Relaxed structures from a DFT study of Si on W's site in free-standing monolayer WSi2N4

They can include metastable forms and reference structures, such as a clean host or a free molecule. Learned potentials proposed many of the starting structures, and made any amorphous part.

A slab (N144Si73W35, charge +1, net moment 1 μB), relaxed in HSE06:
252
Lattice="17.3367 0 0 -8.6683 15.014 0 0 0 23" pbc="T T F"
N 4.333 0.835 8.039
N 7.223 0.834 8.034
N 10.113 0.834 8.034
N 13.004 0.835 8.039
N 2.889 3.334 8.04
N 5.779 3.337 8.034
N 8.668 3.336 8.034
N 11.558 3.337 8.034
N 14.447 3.334 8.039
N -1.444 5.834 8.036
N 1.443 5.835 8.035
N 4.334 5.839 8.034
N 7.223 5.839 8.035
N 10.113 5.839 8.034
N 13.003 5.838 8.034
N -2.89 8.341 8.034
N 0 8.34 8.035
N 2.889 8.341 8.034
N 5.779 8.342 8.034
N 8.668 8.341 8.034
N 11.557 8.341 8.034
N -4.338 10.847 8.036
N -1.446 10.844 8.036
N 1.445 10.844 8.035
N 4.337 10.846 8.035
N 7.225 10.844 8.04
N 10.111 10.844 8.039
N -2.894 13.347 8.036
N 0 13.346 8.034
N 2.894 13.347 8.036
N 1.442 0.832 8.06
N 15.896 0.832 8.062
N 0 3.318 8.073
N 8.668 13.349 8.06
N -5.796 13.356 8.075
N 5.795 13.355 8.074
Si 2.888 1.667 8.521
Si 5.781 1.67 8.521
Si 8.668 1.669 8.521
Si 11.556 1.67 8.521
Si 14.449 1.667 8.52
Si -1.446 4.168 8.524
Si 1.446 4.168 8.523
Si 4.336 4.171 8.521
Si 7.224 4.171 8.522
Si 10.112 4.171 8.522
Si 13 4.171 8.521
Si -2.89 6.672 8.521
Si 0 6.672 8.522
Si 2.889 6.673 8.521
Si 5.779 6.673 8.521
Si 8.668 6.672 8.522
Si 11.557 6.673 8.521
Si -4.335 9.175 8.521
Si -1.445 9.175 8.522
Si 1.444 9.175 8.521
Si 4.334 9.175 8.521
Si 7.224 9.173 8.521
Si 10.112 9.173 8.521
Si -5.782 11.678 8.523
Si -2.891 11.678 8.522
Si 0 11.678 8.522
Si 2.89 11.678 8.522
Si 5.781 11.678 8.523
Si 8.669 11.68 8.521
Si -4.336 14.182 8.522
Si -1.445 14.18 8.521
Si 1.445 14.18 8.521
Si 4.336 14.182 8.524
Si 0.001 1.653 8.577
Si -7.239 14.189 8.58
Si 7.237 14.187 8.577
N 0.004 1.587 10.326
N 2.89 1.663 10.266
N 5.781 1.67 10.258
N 8.669 1.668 10.258
N 11.556 1.669 10.258
N 14.448 1.668 10.264
N -1.447 4.172 10.262
N 1.446 4.175 10.261
N 4.336 4.173 10.258
N 7.224 4.17 10.258
N 10.113 4.171 10.258
N 13.001 4.172 10.258
N -2.89 6.674 10.258
N 0 6.675 10.259
N 2.889 6.674 10.258
N 5.779 6.673 10.258
N 8.669 6.673 10.258
N 11.558 6.672 10.258
N -4.333 9.175 10.258
N -1.445 9.175 10.258
N 1.444 9.175 10.258
N 4.333 9.175 10.258
N 7.223 9.172 10.258
N 10.113 9.173 10.258
N -5.779 11.674 10.261
N -2.89 11.678 10.259
N 0 11.678 10.258
N 2.888 11.677 10.259
N 5.776 11.674 10.261
N 8.673 11.679 10.266
N -7.305 14.227 10.328
N -4.331 14.181 10.261
N -1.444 14.179 10.257
N 1.444 14.18 10.258
N 4.332 14.181 10.262
N 7.296 14.217 10.326
W 5.784 0.002 11.5
W 8.668 0 11.5
W 11.552 0.002 11.5
W -1.45 2.519 11.5
W 1.447 2.525 11.5
W 4.337 2.505 11.5
W 7.226 2.503 11.5
W 10.111 2.503 11.5
W 13 2.504 11.5
W 0 5.008 11.5
W 2.894 5.009 11.5
W 5.78 5.006 11.5
W 8.668 5.005 11.5
W 11.557 5.006 11.5
W 14.442 5.008 11.5
W -4.334 7.507 11.5
W -1.445 7.509 11.5
W 1.444 7.509 11.5
W 4.334 7.507 11.5
W 7.223 7.505 11.5
W 10.114 7.505 11.5
W -2.889 10.008 11.5
W -0.001 10.01 11.5
W 2.888 10.009 11.5
W 5.778 10.003 11.5
W 8.668 10.006 11.5
W 11.559 10.004 11.5
W -7.209 12.493 11.5
W -4.333 12.511 11.5
W -1.444 12.511 11.5
W 1.443 12.511 11.5
W 4.331 12.51 11.5
W 7.205 12.499 11.5
Si -8.665 15.012 11.5
W -5.755 15.011 11.5
W 5.761 15.01 11.5
N 0.004 1.587 12.674
N 2.891 1.663 12.734
N 5.781 1.67 12.742
N 8.669 1.668 12.742
N 11.556 1.669 12.742
N 14.448 1.668 12.736
N -1.447 4.172 12.738
N 1.446 4.175 12.739
N 4.336 4.173 12.742
N 7.224 4.17 12.742
N 10.113 4.171 12.742
N 13.001 4.172 12.742
N -2.89 6.674 12.742
N 0 6.675 12.741
N 2.889 6.674 12.742
N 5.779 6.673 12.742
N 8.669 6.673 12.742
N 11.558 6.672 12.742
N -4.333 9.175 12.742
N -1.445 9.175 12.742
N 1.444 9.176 12.742
N 4.333 9.175 12.742
N 7.223 9.172 12.742
N 10.113 9.173 12.742
N -5.779 11.674 12.739
N -2.89 11.678 12.741
N 0 11.678 12.742
N 2.888 11.677 12.741
N 5.776 11.674 12.739
N 8.673 11.679 12.734
N -7.305 14.227 12.672
N -4.331 14.182 12.739
N -1.444 14.179 12.742
N 1.444 14.179 12.742
N 4.332 14.181 12.738
N 7.296 14.217 12.674
Si 0.001 1.653 14.423
Si -7.239 14.189 14.42
Si 7.237 14.187 14.423
Si 2.888 1.667 14.479
Si 5.781 1.67 14.479
Si 8.668 1.669 14.479
Si 11.556 1.67 14.479
Si 14.449 1.667 14.48
Si -1.446 4.168 14.476
Si 1.446 4.168 14.477
Si 4.336 4.171 14.479
Si 7.224 4.171 14.478
Si 10.112 4.171 14.479
Si 13.001 4.171 14.479
Si -2.89 6.672 14.479
Si 0 6.672 14.478
Si 2.889 6.672 14.479
Si 5.779 6.673 14.479
Si 8.668 6.672 14.478
Si 11.557 6.673 14.479
Si -4.335 9.175 14.479
Si -1.445 9.175 14.478
Si 1.444 9.175 14.479
Si 4.334 9.175 14.479
Si 7.224 9.173 14.479
Si 10.112 9.173 14.479
Si -5.782 11.678 14.477
Si -2.891 11.678 14.478
Si 0 11.678 14.478
Si 2.89 11.678 14.478
Si 5.781 11.678 14.477
Si 8.669 11.68 14.479
Si -4.336 14.182 14.477
Si -1.445 14.18 14.479
Si 1.445 14.18 14.479
Si 4.336 14.182 14.476
N 1.442 0.832 14.94
N 15.896 0.832 14.938
N 0 3.318 14.927
N 8.668 13.35 14.94
N -5.796 13.356 14.925
N 5.795 13.355 14.927
N 4.333 0.835 14.961
N 7.223 0.834 14.966
N 10.114 0.834 14.966
N 13.004 0.835 14.961
N 2.89 3.334 14.96
N 5.779 3.337 14.966
N 8.668 3.336 14.966
N 11.558 3.336 14.966
N 14.447 3.334 14.961
N -1.444 5.834 14.964
N 1.444 5.835 14.965
N 4.334 5.839 14.966
N 7.223 5.839 14.965
N 10.113 5.839 14.966
N 13.003 5.838 14.966
N -2.89 8.341 14.966
N 0 8.34 14.965
N 2.889 8.341 14.966
N 5.779 8.342 14.966
N 8.668 8.341 14.966
N 11.558 8.341 14.966
N -4.338 10.847 14.964
N -1.446 10.844 14.964
N 1.445 10.844 14.965
N 4.337 10.847 14.965
N 7.225 10.844 14.96
N 10.111 10.844 14.961
N -2.894 13.347 14.964
N 0 13.346 14.966
N 2.894 13.347 14.964

A slab (N144Si73W35), relaxed in HSE06:
252
Lattice="17.3367 0 0 -8.6683 15.014 0 0 0 23" pbc="T T F"
N 4.333 0.834 8.034
N 7.223 0.834 8.031
N 10.113 0.834 8.031
N 13.003 0.835 8.033
N 2.889 3.335 8.034
N 5.779 3.336 8.031
N 8.668 3.336 8.031
N 11.557 3.337 8.031
N 14.447 3.336 8.033
N -1.444 5.834 8.033
N 1.444 5.834 8.033
N 4.334 5.838 8.031
N 7.223 5.839 8.031
N 10.113 5.839 8.031
N 13.002 5.839 8.031
N -2.89 8.341 8.031
N 0 8.34 8.031
N 2.89 8.341 8.031
N 5.779 8.341 8.031
N 8.668 8.341 8.031
N 11.558 8.341 8.031
N -4.338 10.846 8.033
N -1.446 10.844 8.031
N 1.446 10.844 8.031
N 4.338 10.847 8.033
N 7.224 10.844 8.034
N 10.112 10.844 8.033
N -2.894 13.347 8.033
N 0 13.346 8.031
N 2.894 13.347 8.033
N 1.441 0.831 8.055
N 15.895 0.832 8.055
N 0 3.319 8.068
N -5.793 13.354 8.068
N 5.794 13.354 8.068
N 8.668 13.35 8.055
Si 2.886 1.666 8.526
Si 5.778 1.668 8.524
Si 8.668 1.668 8.524
Si 11.558 1.668 8.524
Si 14.45 1.666 8.525
Si -1.446 4.165 8.531
Si 1.445 4.165 8.531
Si 4.334 4.17 8.524
Si 7.223 4.17 8.525
Si 10.113 4.17 8.525
Si 13.002 4.17 8.524
Si -2.889 6.671 8.524
Si 0 6.671 8.525
Si 2.889 6.672 8.524
Si 5.778 6.673 8.524
Si 8.668 6.673 8.524
Si 11.558 6.673 8.524
Si -4.335 9.176 8.524
Si -1.445 9.175 8.524
Si 1.445 9.175 8.524
Si 4.335 9.176 8.524
Si 7.224 9.176 8.524
Si 10.113 9.176 8.524
Si -5.783 11.679 8.531
Si -2.891 11.678 8.524
Si 0 11.678 8.524
Si 2.891 11.679 8.525
Si 5.783 11.68 8.531
Si 8.669 11.682 8.525
Si -4.338 14.183 8.531
Si -1.446 14.18 8.524
Si 1.446 14.18 8.524
Si 4.338 14.183 8.531
Si 0 1.653 8.584
Si -7.236 14.187 8.584
Si 7.236 14.187 8.585
N 0 1.591 10.323
N 2.891 1.669 10.26
N 5.781 1.668 10.258
N 8.668 1.668 10.258
N 11.555 1.668 10.258
N 14.445 1.67 10.259
N -1.446 4.171 10.264
N 1.445 4.171 10.265
N 4.335 4.172 10.258
N 7.223 4.17 10.258
N 10.113 4.171 10.258
N 13.001 4.172 10.258
N -2.889 6.673 10.258
N 0 6.675 10.258
N 2.889 6.674 10.258
N 5.779 6.673 10.258
N 8.668 6.673 10.258
N 11.558 6.673 10.258
N -4.334 9.175 10.258
N -1.445 9.175 10.258
N 1.445 9.175 10.258
N 4.333 9.175 10.258
N 7.222 9.173 10.258
N 10.114 9.174 10.258
N -5.779 11.677 10.264
N -2.887 11.676 10.258
N 0 11.677 10.258
N 2.887 11.677 10.258
N 5.779 11.677 10.264
N 8.668 11.677 10.26
N -7.289 14.217 10.324
N -4.334 14.18 10.264
N -1.445 14.179 10.258
N 1.444 14.179 10.258
N 4.334 14.181 10.264
N 7.292 14.219 10.324
W 2.893 0.002 11.5
W 5.781 0.001 11.5
W 8.668 -0.001 11.5
W 11.555 0.001 11.5
W 14.444 0.004 11.5
Si 17.333 0.002 11.5
W 1.449 2.504 11.5
W 4.334 2.502 11.5
W 7.224 2.502 11.5
W 10.112 2.502 11.5
W 13.002 2.503 11.5
W 15.887 2.503 11.5
W -0.001 5.006 11.5
W 2.892 5.006 11.5
W 5.779 5.006 11.5
W 8.668 5.005 11.5
W 11.557 5.006 11.5
W 14.445 5.006 11.5
W -4.334 7.507 11.5
W -1.444 7.508 11.5
W 1.444 7.508 11.5
W 4.333 7.507 11.5
W 7.223 7.506 11.5
W 10.114 7.506 11.5
W -2.888 10.009 11.5
W 0 10.009 11.5
W 2.888 10.01 11.5
W 5.779 10.007 11.5
W 8.668 10.009 11.5
W 11.557 10.006 11.5
W -4.332 12.511 11.5
W -1.444 12.511 11.5
W 1.444 12.511 11.5
W 4.333 12.511 11.5
W 7.224 12.507 11.5
W 10.114 12.507 11.5
N 0 1.589 12.675
N 2.89 1.669 12.74
N 5.781 1.668 12.742
N 8.668 1.668 12.742
N 11.555 1.668 12.742
N 14.445 1.67 12.741
N -1.446 4.17 12.736
N 1.445 4.171 12.735
N 4.335 4.172 12.742
N 7.223 4.17 12.742
N 10.113 4.171 12.742
N 13.001 4.173 12.742
N -2.889 6.673 12.742
N 0 6.675 12.741
N 2.889 6.673 12.742
N 5.779 6.673 12.742
N 8.668 6.673 12.741
N 11.558 6.673 12.742
N -4.334 9.175 12.742
N -1.445 9.175 12.742
N 1.445 9.175 12.742
N 4.333 9.175 12.742
N 7.222 9.173 12.742
N 10.114 9.173 12.742
N -5.779 11.676 12.736
N -2.887 11.676 12.741
N 0 11.677 12.742
N 2.887 11.677 12.741
N 5.779 11.677 12.735
N 8.668 11.677 12.74
N -7.289 14.217 12.677
N -4.333 14.18 12.736
N -1.445 14.179 12.742
N 1.444 14.179 12.742
N 4.334 14.181 12.736
N 7.291 14.219 12.677
Si 0 1.653 14.415
Si -7.236 14.187 14.416
Si 7.236 14.188 14.416
Si 2.886 1.666 14.475
Si 5.778 1.668 14.476
Si 8.668 1.668 14.476
Si 11.558 1.668 14.476
Si 14.45 1.666 14.475
Si -1.446 4.165 14.468
Si 1.445 4.165 14.469
Si 4.334 4.17 14.476
Si 7.223 4.17 14.475
Si 10.113 4.17 14.475
Si 13.002 4.17 14.476
Si -2.889 6.672 14.476
Si 0 6.671 14.475
Si 2.889 6.672 14.476
Si 5.778 6.673 14.476
Si 8.668 6.673 14.475
Si 11.558 6.673 14.476
Si -4.335 9.176 14.476
Si -1.445 9.175 14.476
Si 1.445 9.175 14.476
Si 4.335 9.176 14.476
Si 7.224 9.176 14.476
Si 10.112 9.175 14.476
Si -5.783 11.679 14.469
Si -2.891 11.678 14.475
Si 0 11.678 14.476
Si 2.891 11.679 14.475
Si 5.783 11.68 14.469
Si 8.668 11.682 14.475
Si -4.338 14.182 14.469
Si -1.446 14.18 14.476
Si 1.446 14.18 14.476
Si 4.338 14.183 14.469
N 1.441 0.832 14.945
N 15.895 0.832 14.945
N 0 3.319 14.931
N -5.793 13.354 14.932
N 5.793 13.355 14.932
N 8.668 13.351 14.945
N 4.333 0.834 14.966
N 7.223 0.834 14.969
N 10.113 0.834 14.969
N 13.003 0.835 14.967
N 2.889 3.336 14.966
N 5.779 3.336 14.969
N 8.668 3.336 14.969
N 11.557 3.337 14.969
N 14.447 3.336 14.967
N -1.444 5.834 14.967
N 1.444 5.834 14.967
N 4.334 5.838 14.969
N 7.223 5.839 14.968
N 10.113 5.839 14.968
N 13.002 5.839 14.969
N -2.89 8.341 14.969
N 0 8.34 14.968
N 2.89 8.341 14.969
N 5.779 8.341 14.969
N 8.668 8.341 14.969
N 11.558 8.341 14.969
N -4.337 10.846 14.967
N -1.445 10.844 14.968
N 1.446 10.844 14.968
N 4.338 10.847 14.967
N 7.224 10.844 14.966
N 10.112 10.844 14.966
N -2.894 13.347 14.967
N 0 13.346 14.969
N 2.894 13.347 14.967

A slab (N144Si73W35, net moment 2 μB), relaxed in HSE06:
252
Lattice="17.3367 0 0 -8.6683 15.014 0 0 0 23" pbc="T T F"
N 4.336 0.835 8.027
N 7.225 0.834 8.029
N 10.114 0.834 8.031
N 13.003 0.834 8.035
N 2.891 3.338 8.027
N 5.78 3.337 8.031
N 8.669 3.336 8.031
N 11.558 3.336 8.031
N 14.448 3.333 8.037
N -1.444 5.833 8.031
N 1.443 5.834 8.03
N 4.334 5.84 8.029
N 7.224 5.84 8.031
N 10.114 5.839 8.031
N 13.003 5.838 8.031
N -2.89 8.341 8.031
N -0.001 8.339 8.031
N 2.888 8.341 8.03
N 5.779 8.342 8.031
N 8.668 8.341 8.031
N 11.557 8.342 8.031
N -4.338 10.847 8.031
N -1.447 10.844 8.031
N 1.444 10.843 8.031
N 4.335 10.845 8.03
N 7.224 10.844 8.035
N 10.11 10.845 8.036
N -2.895 13.347 8.03
N -0.001 13.345 8.03
N 2.891 13.346 8.03
N 1.443 0.833 8.06
N 15.893 0.829 8.054
N 0 3.315 8.07
N 8.665 13.349 8.053
N -5.798 13.357 8.07
N 5.791 13.353 8.063
Si 2.892 1.67 8.521
Si 5.78 1.668 8.524
Si 8.668 1.668 8.524
Si 11.557 1.668 8.524
Si 14.452 1.664 8.526
Si -1.443 4.165 8.527
Si 1.447 4.164 8.531
Si 4.335 4.171 8.524
Si 7.224 4.171 8.524
Si 10.113 4.171 8.524
Si 13.003 4.17 8.524
Si -2.888 6.671 8.523
Si 0.001 6.669 8.525
Si 2.888 6.671 8.523
Si 5.778 6.673 8.524
Si 8.668 6.673 8.524
Si 11.558 6.673 8.524
Si -4.335 9.177 8.523
Si -1.445 9.175 8.524
Si 1.444 9.174 8.524
Si 4.333 9.175 8.523
Si 7.223 9.175 8.524
Si 10.112 9.176 8.524
Si -5.783 11.682 8.527
Si -2.892 11.68 8.525
Si -0.002 11.677 8.524
Si 2.889 11.677 8.524
Si 5.78 11.679 8.524
Si 8.667 11.683 8.526
Si -4.339 14.185 8.531
Si -1.447 14.18 8.523
Si 1.444 14.179 8.523
Si 4.336 14.18 8.524
Si -0.001 1.649 8.586
Si -7.241 14.189 8.586
Si 7.234 14.186 8.588
N -0.016 1.572 10.324
N 2.912 1.681 10.251
N 5.787 1.668 10.257
N 8.67 1.668 10.258
N 11.556 1.669 10.258
N 14.448 1.663 10.266
N -1.443 4.174 10.26
N 1.451 4.166 10.26
N 4.338 4.177 10.257
N 7.227 4.172 10.258
N 10.114 4.171 10.258
N 13.001 4.171 10.258
N -2.889 6.673 10.258
N 0.001 6.672 10.259
N 2.889 6.673 10.256
N 5.78 6.674 10.258
N 8.669 6.674 10.258
N 11.559 6.674 10.258
N -4.333 9.176 10.258
N -1.445 9.175 10.258
N 1.444 9.174 10.258
N 4.331 9.174 10.257
N 7.223 9.173 10.258
N 10.113 9.174 10.258
N -5.775 11.677 10.26
N -2.89 11.679 10.259
N -0.001 11.677 10.258
N 2.886 11.676 10.258
N 5.774 11.673 10.259
N 8.664 11.681 10.266
N -7.315 14.214 10.324
N -4.335 14.187 10.26
N -1.444 14.179 10.256
N 1.442 14.178 10.257
N 4.327 14.178 10.259
N 7.288 14.217 10.326
Si 0.076 0.044 11.5
W 2.893 0.032 11.5
W 5.781 0 11.5
W 8.667 -0.001 11.5
W 11.552 0 11.5
W -1.444 2.522 11.5
W 1.474 2.489 11.5
W 4.346 2.509 11.5
W 7.227 2.504 11.5
W 10.112 2.502 11.5
W 13.001 2.503 11.5
W -2.891 5.006 11.5
W 0.005 5.002 11.5
W 2.89 5.007 11.5
W 5.782 5.007 11.5
W 8.67 5.006 11.5
W 11.558 5.006 11.5
W -4.333 7.508 11.5
W -1.444 7.507 11.5
W 1.445 7.506 11.5
W 4.333 7.506 11.5
W 7.223 7.506 11.5
W 10.115 7.507 11.5
W -5.778 10.007 11.5
W -2.889 10.01 11.5
W -0.001 10.009 11.5
W 2.887 10.007 11.5
W 5.776 10.004 11.5
W 8.668 10.008 11.5
W -7.206 12.502 11.5
W -4.334 12.517 11.5
W -1.445 12.512 11.5
W 1.442 12.511 11.5
W 4.33 12.509 11.5
W 7.204 12.498 11.5
W 5.758 15.004 11.5
N -0.016 1.572 12.676
N 2.912 1.681 12.749
N 5.787 1.668 12.743
N 8.67 1.668 12.743
N 11.556 1.669 12.742
N 14.448 1.663 12.734
N -1.443 4.174 12.74
N 1.451 4.166 12.74
N 4.338 4.177 12.743
N 7.227 4.172 12.742
N 10.114 4.171 12.742
N 13.001 4.171 12.742
N -2.889 6.673 12.742
N 0.001 6.672 12.742
N 2.889 6.674 12.744
N 5.78 6.674 12.743
N 8.669 6.674 12.742
N 11.559 6.674 12.742
N -4.333 9.176 12.742
N -1.445 9.175 12.742
N 1.444 9.174 12.742
N 4.332 9.174 12.743
N 7.223 9.173 12.742
N 10.113 9.174 12.742
N -5.775 11.677 12.74
N -2.89 11.679 12.741
N -0.001 11.677 12.742
N 2.886 11.676 12.742
N 5.774 11.673 12.741
N 8.664 11.681 12.734
N -7.315 14.214 12.676
N -4.335 14.187 12.74
N -1.444 14.179 12.744
N 1.442 14.178 12.743
N 4.327 14.178 12.741
N 7.288 14.217 12.674
Si -0.001 1.649 14.414
Si -7.241 14.189 14.414
Si 7.234 14.186 14.412
Si 2.892 1.67 14.479
Si 5.78 1.668 14.476
Si 8.668 1.668 14.476
Si 11.558 1.668 14.476
Si 14.451 1.664 14.474
Si -1.443 4.165 14.473
Si 1.447 4.164 14.469
Si 4.335 4.171 14.476
Si 7.224 4.171 14.476
Si 10.113 4.171 14.476
Si 13.003 4.17 14.476
Si -2.888 6.671 14.477
Si 0.001 6.669 14.475
Si 2.888 6.671 14.478
Si 5.778 6.673 14.476
Si 8.668 6.673 14.476
Si 11.558 6.673 14.476
Si -4.335 9.177 14.477
Si -1.445 9.175 14.476
Si 1.444 9.174 14.476
Si 4.333 9.175 14.477
Si 7.223 9.175 14.476
Si 10.112 9.176 14.476
Si -5.783 11.682 14.473
Si -2.892 11.68 14.475
Si -0.002 11.677 14.476
Si 2.889 11.677 14.476
Si 5.78 11.679 14.476
Si 8.667 11.684 14.474
Si -4.339 14.185 14.469
Si -1.447 14.18 14.478
Si 1.444 14.179 14.477
Si 4.336 14.18 14.476
N 1.443 0.833 14.94
N 15.893 0.829 14.947
N 0 3.315 14.93
N 8.665 13.35 14.947
N -5.798 13.357 14.93
N 5.791 13.353 14.937
N 4.336 0.835 14.973
N 7.225 0.834 14.971
N 10.114 0.834 14.969
N 13.003 0.834 14.965
N 2.891 3.338 14.973
N 5.78 3.337 14.969
N 8.669 3.336 14.969
N 11.558 3.336 14.969
N 14.447 3.333 14.964
N -1.444 5.833 14.969
N 1.443 5.834 14.97
N 4.334 5.84 14.971
N 7.224 5.84 14.969
N 10.114 5.839 14.969
N 13.003 5.838 14.969
N -2.89 8.341 14.969
N -0.001 8.339 14.969
N 2.888 8.341 14.97
N 5.779 8.342 14.969
N 8.668 8.342 14.969
N 11.557 8.342 14.969
N -4.338 10.847 14.969
N -1.447 10.844 14.969
N 1.444 10.843 14.969
N 4.335 10.845 14.97
N 7.224 10.844 14.965
N 10.11 10.845 14.963
N -2.895 13.347 14.97
N -0.001 13.345 14.97
N 2.891 13.346 14.97

A slab (N144Si73W35), relaxed in HSE06:
252
Lattice="17.3367 0 0 -8.6683 15.014 0 0 0 23" pbc="T T F"
N 4.337 0.835 8.027
N 7.225 0.834 8.03
N 10.114 0.834 8.031
N 13.004 0.834 8.037
N 2.892 3.338 8.028
N 5.781 3.337 8.031
N 8.669 3.336 8.031
N 11.558 3.336 8.032
N 14.448 3.333 8.037
N -1.444 5.833 8.033
N 1.443 5.834 8.031
N 4.335 5.84 8.03
N 7.224 5.84 8.031
N 10.114 5.839 8.032
N 13.003 5.838 8.032
N -2.89 8.34 8.031
N -0.001 8.339 8.032
N 2.889 8.341 8.03
N 5.779 8.342 8.031
N 8.668 8.342 8.031
N 11.557 8.342 8.031
N -4.339 10.847 8.033
N -1.447 10.843 8.032
N 1.444 10.843 8.031
N 4.335 10.845 8.032
N 7.224 10.845 8.036
N 10.111 10.846 8.036
N -2.894 13.347 8.031
N 0 13.345 8.03
N 2.892 13.346 8.032
N 1.443 0.833 8.059
N 15.894 0.829 8.056
N 0.001 3.316 8.071
N -5.796 13.357 8.07
N 5.79 13.352 8.064
N 8.665 13.35 8.055
Si 2.892 1.67 8.522
Si 5.78 1.669 8.524
Si 8.669 1.668 8.524
Si 11.558 1.668 8.525
Si 14.452 1.664 8.527
Si -1.443 4.165 8.529
Si 1.447 4.165 8.532
Si 4.335 4.171 8.524
Si 7.224 4.171 8.525
Si 10.113 4.171 8.525
Si 13.003 4.169 8.525
Si -2.888 6.671 8.524
Si 0.001 6.67 8.525
Si 2.888 6.671 8.523
Si 5.779 6.673 8.524
Si 8.668 6.673 8.525
Si 11.558 6.673 8.524
Si -4.335 9.177 8.524
Si -1.445 9.175 8.524
Si 1.444 9.174 8.524
Si 4.334 9.175 8.524
Si 7.224 9.176 8.524
Si 10.112 9.176 8.524
Si -5.783 11.682 8.528
Si -2.892 11.68 8.525
Si -0.001 11.677 8.524
Si 2.889 11.677 8.524
Si 5.78 11.679 8.527
Si 8.667 11.684 8.527
Si -4.338 14.185 8.531
Si -1.447 14.18 8.523
Si 1.444 14.179 8.524
Si 4.336 14.18 8.527
Si 0 1.649 8.587
Si -7.24 14.189 8.586
Si 7.233 14.185 8.587
N -0.01 1.574 10.324
N 2.91 1.68 10.253
N 5.786 1.669 10.257
N 8.67 1.668 10.258
N 11.556 1.668 10.259
N 14.451 1.666 10.266
N -1.443 4.172 10.263
N 1.45 4.168 10.261
N 4.338 4.177 10.258
N 7.227 4.172 10.258
N 10.115 4.171 10.259
N 13.002 4.171 10.259
N -2.889 6.673 10.258
N 0.001 6.672 10.259
N 2.889 6.674 10.257
N 5.78 6.674 10.258
N 8.669 6.674 10.259
N 11.559 6.673 10.258
N -4.334 9.176 10.258
N -1.445 9.175 10.258
N 1.444 9.174 10.258
N 4.332 9.174 10.258
N 7.223 9.174 10.258
N 10.113 9.175 10.258
N -5.777 11.678 10.262
N -2.89 11.678 10.259
N -0.001 11.677 10.258
N 2.885 11.675 10.258
N 5.773 11.674 10.261
N 8.668 11.682 10.266
N -7.31 14.218 10.324
N -4.334 14.186 10.26
N -1.444 14.179 10.257
N 1.443 14.179 10.258
N 4.328 14.177 10.262
N 7.279 14.212 10.327
Si 0.075 0.044 11.5
W 2.893 0.029 11.5
W 5.781 0 11.5
W 8.667 -0.001 11.5
W 11.553 0.001 11.501
W -1.446 2.517 11.501
W 1.471 2.491 11.5
W 4.345 2.509 11.5
W 7.227 2.504 11.5
W 10.113 2.502 11.501
W 13.002 2.502 11.501
W -2.891 5.006 11.501
W 0.005 5.002 11.501
W 2.891 5.007 11.5
W 5.782 5.007 11.5
W 8.67 5.006 11.5
W 11.558 5.006 11.501
W -4.333 7.508 11.5
W -1.444 7.507 11.5
W 1.445 7.506 11.5
W 4.333 7.507 11.5
W 7.223 7.507 11.5
W 10.115 7.507 11.5
W -5.779 10.008 11.5
W -2.889 10.01 11.5
W -0.001 10.009 11.5
W 2.887 10.008 11.5
W 5.777 10.005 11.501
W 8.667 10.009 11.5
W -7.212 12.504 11.5
W -4.334 12.517 11.5
W -1.445 12.512 11.5
W 1.442 12.51 11.5
W 4.328 12.508 11.501
W 7.206 12.504 11.501
W 5.764 15.003 11.502
N -0.011 1.573 12.677
N 2.91 1.68 12.748
N 5.786 1.668 12.743
N 8.67 1.668 12.743
N 11.556 1.668 12.743
N 14.451 1.666 12.737
N -1.443 4.172 12.739
N 1.45 4.168 12.74
N 4.338 4.177 12.743
N 7.227 4.172 12.743
N 10.115 4.171 12.742
N 13.002 4.171 12.743
N -2.889 6.673 12.743
N 0.001 6.672 12.742
N 2.889 6.674 12.744
N 5.78 6.674 12.743
N 8.669 6.674 12.742
N 11.559 6.673 12.743
N -4.334 9.176 12.742
N -1.445 9.175 12.742
N 1.443 9.174 12.743
N 4.332 9.174 12.743
N 7.223 9.174 12.743
N 10.113 9.175 12.742
N -5.777 11.678 12.738
N -2.89 11.678 12.741
N -0.002 11.677 12.742
N 2.885 11.675 12.743
N 5.773 11.674 12.741
N 8.668 11.682 12.736
N -7.311 14.219 12.677
N -4.334 14.186 12.74
N -1.444 14.179 12.744
N 1.443 14.178 12.743
N 4.328 14.177 12.741
N 7.277 14.212 12.678
Si -0.001 1.649 14.415
Si -7.24 14.19 14.415
Si 7.232 14.185 14.416
Si 2.891 1.669 14.478
Si 5.78 1.668 14.476
Si 8.668 1.668 14.477
Si 11.558 1.668 14.477
Si 14.452 1.664 14.475
Si -1.443 4.164 14.473
Si 1.447 4.164 14.469
Si 4.335 4.171 14.476
Si 7.224 4.171 14.476
Si 10.113 4.17 14.476
Si 13.003 4.169 14.477
Si -2.889 6.671 14.477
Si 0.001 6.669 14.475
Si 2.888 6.671 14.478
Si 5.778 6.673 14.477
Si 8.668 6.673 14.476
Si 11.558 6.673 14.476
Si -4.335 9.177 14.476
Si -1.446 9.175 14.476
Si 1.443 9.174 14.476
Si 4.333 9.175 14.477
Si 7.223 9.175 14.477
Si 10.112 9.176 14.476
Si -5.783 11.682 14.472
Si -2.892 11.68 14.475
Si -0.002 11.677 14.476
Si 2.888 11.677 14.477
Si 5.779 11.679 14.475
Si 8.667 11.684 14.475
Si -4.339 14.185 14.469
Si -1.447 14.18 14.477
Si 1.444 14.179 14.477
Si 4.335 14.18 14.475
N 1.443 0.833 14.942
N 15.894 0.83 14.948
N 0 3.315 14.931
N -5.797 13.357 14.93
N 5.789 13.352 14.939
N 8.665 13.351 14.947
N 4.336 0.835 14.973
N 7.225 0.834 14.971
N 10.114 0.833 14.97
N 13.003 0.834 14.966
N 2.891 3.338 14.973
N 5.78 3.337 14.969
N 8.669 3.336 14.969
N 11.558 3.336 14.97
N 14.447 3.333 14.965
N -1.444 5.833 14.968
N 1.443 5.834 14.97
N 4.334 5.84 14.971
N 7.224 5.84 14.969
N 10.113 5.839 14.969
N 13.003 5.838 14.969
N -2.891 8.34 14.969
N -0.002 8.339 14.969
N 2.888 8.341 14.97
N 5.779 8.342 14.97
N 8.668 8.342 14.969
N 11.557 8.342 14.969
N -4.339 10.847 14.968
N -1.447 10.843 14.968
N 1.443 10.843 14.97
N 4.335 10.845 14.97
N 7.224 10.845 14.965
N 10.111 10.845 14.964
N -2.895 13.347 14.969
N -0.001 13.345 14.97
N 2.891 13.346 14.97
